Relaxed structures: Pm-3m NdZn(100) on Pnma Bi2S3(100)

10 cells of NdZn(100) on 3 of Bi2S3(100), with [03-1] along [001]; the film is strained by +3.5% and −3.9% in the plane and +0.3% along its normal. The learned potential PET-MAD placed the film on the substrate, for up to three pairs of terminations. DFT then relaxed up to 6 Å on each side of the interface, with the rest of the substrate held and the rest of the film rigid, and the same atoms of each slab alone.

The strained slab of Pm-3m NdZn(100) alone (40 Nd and 40 Zn atoms), relaxed in r2SCAN+rVV10:
80
Lattice="0 11.1017 0 -11.9586 0 0 0 0 26.88" pbc="T T F"
Zn -4.672 0.455 7.058
Zn -1.51 1.871 7.06
Zn -9.473 2.716 7.063
Zn -6.29 4.105 7.059
Zn -2.294 4.89 7.062
Zn -11.04 6.285 7.068
Zn -7.065 7.122 7.071
Zn -3.904 8.52 7.062
Zn -11.838 9.345 7.055
Zn -8.673 10.726 7.057
Nd -10.935 0.626 8.78
Nd -7.2 1.703 8.771
Nd -3.771 2.839 8.791
Nd -0.03 3.92 8.797
Nd -8.542 5.065 8.806
Nd -4.804 6.142 8.797
Nd -1.364 7.281 8.779
Nd -9.592 8.366 8.796
Nd -6.153 9.508 8.797
Nd -2.41 10.58 8.782
Zn -4.774 0.529 10.628
Zn -1.401 1.793 10.629
Zn -9.554 2.737 10.627
Zn -6.181 4.011 10.632
Zn -2.388 4.97 10.629
Zn -10.972 6.242 10.629
Zn -7.167 7.192 10.632
Zn -3.785 8.46 10.629
Zn -11.956 9.408 10.627
Zn -8.576 10.691 10.626
Nd -10.864 0.608 12.52
Nd -7.276 1.718 12.52
Nd -3.688 2.828 12.52
Nd -0.101 3.938 12.52
Nd -8.472 5.048 12.52
Nd -4.884 6.158 12.52
Nd -1.297 7.269 12.52
Nd -9.668 8.379 12.52
Nd -6.08 9.489 12.52
Nd -2.493 10.599 12.52
Zn -4.884 0.608 14.352
Zn -1.297 1.718 14.352
Zn -9.668 2.828 14.352
Zn -6.08 3.938 14.352
Zn -2.493 5.048 14.352
Zn -10.864 6.158 14.352
Zn -7.276 7.269 14.352
Zn -3.688 8.379 14.352
Zn -0.101 9.489 14.352
Zn -8.472 10.599 14.352
Nd -10.865 0.606 16.235
Nd -7.277 1.716 16.235
Nd -3.69 2.826 16.235
Nd -0.102 3.936 16.235
Nd -8.473 5.046 16.235
Nd -4.886 6.157 16.235
Nd -1.298 7.267 16.235
Nd -9.669 8.377 16.235
Nd -6.082 9.487 16.235
Nd -2.494 10.597 16.235
Zn -4.882 0.603 18.208
Zn -1.294 1.714 18.208
Zn -9.665 2.824 18.208
Zn -6.077 3.934 18.208
Zn -2.49 5.044 18.208
Zn -10.861 6.154 18.208
Zn -7.273 7.264 18.208
Zn -3.686 8.374 18.208
Zn -0.098 9.485 18.208
Zn -8.469 10.595 18.208
Nd -10.866 0.601 19.949
Nd -7.278 1.711 19.949
Nd -3.69 2.821 19.949
Nd -0.103 3.931 19.949
Nd -8.474 5.042 19.949
Nd -4.886 6.152 19.949
Nd -1.299 7.262 19.949
Nd -9.67 8.372 19.949
Nd -6.082 9.482 19.949
Nd -2.494 10.592 19.949
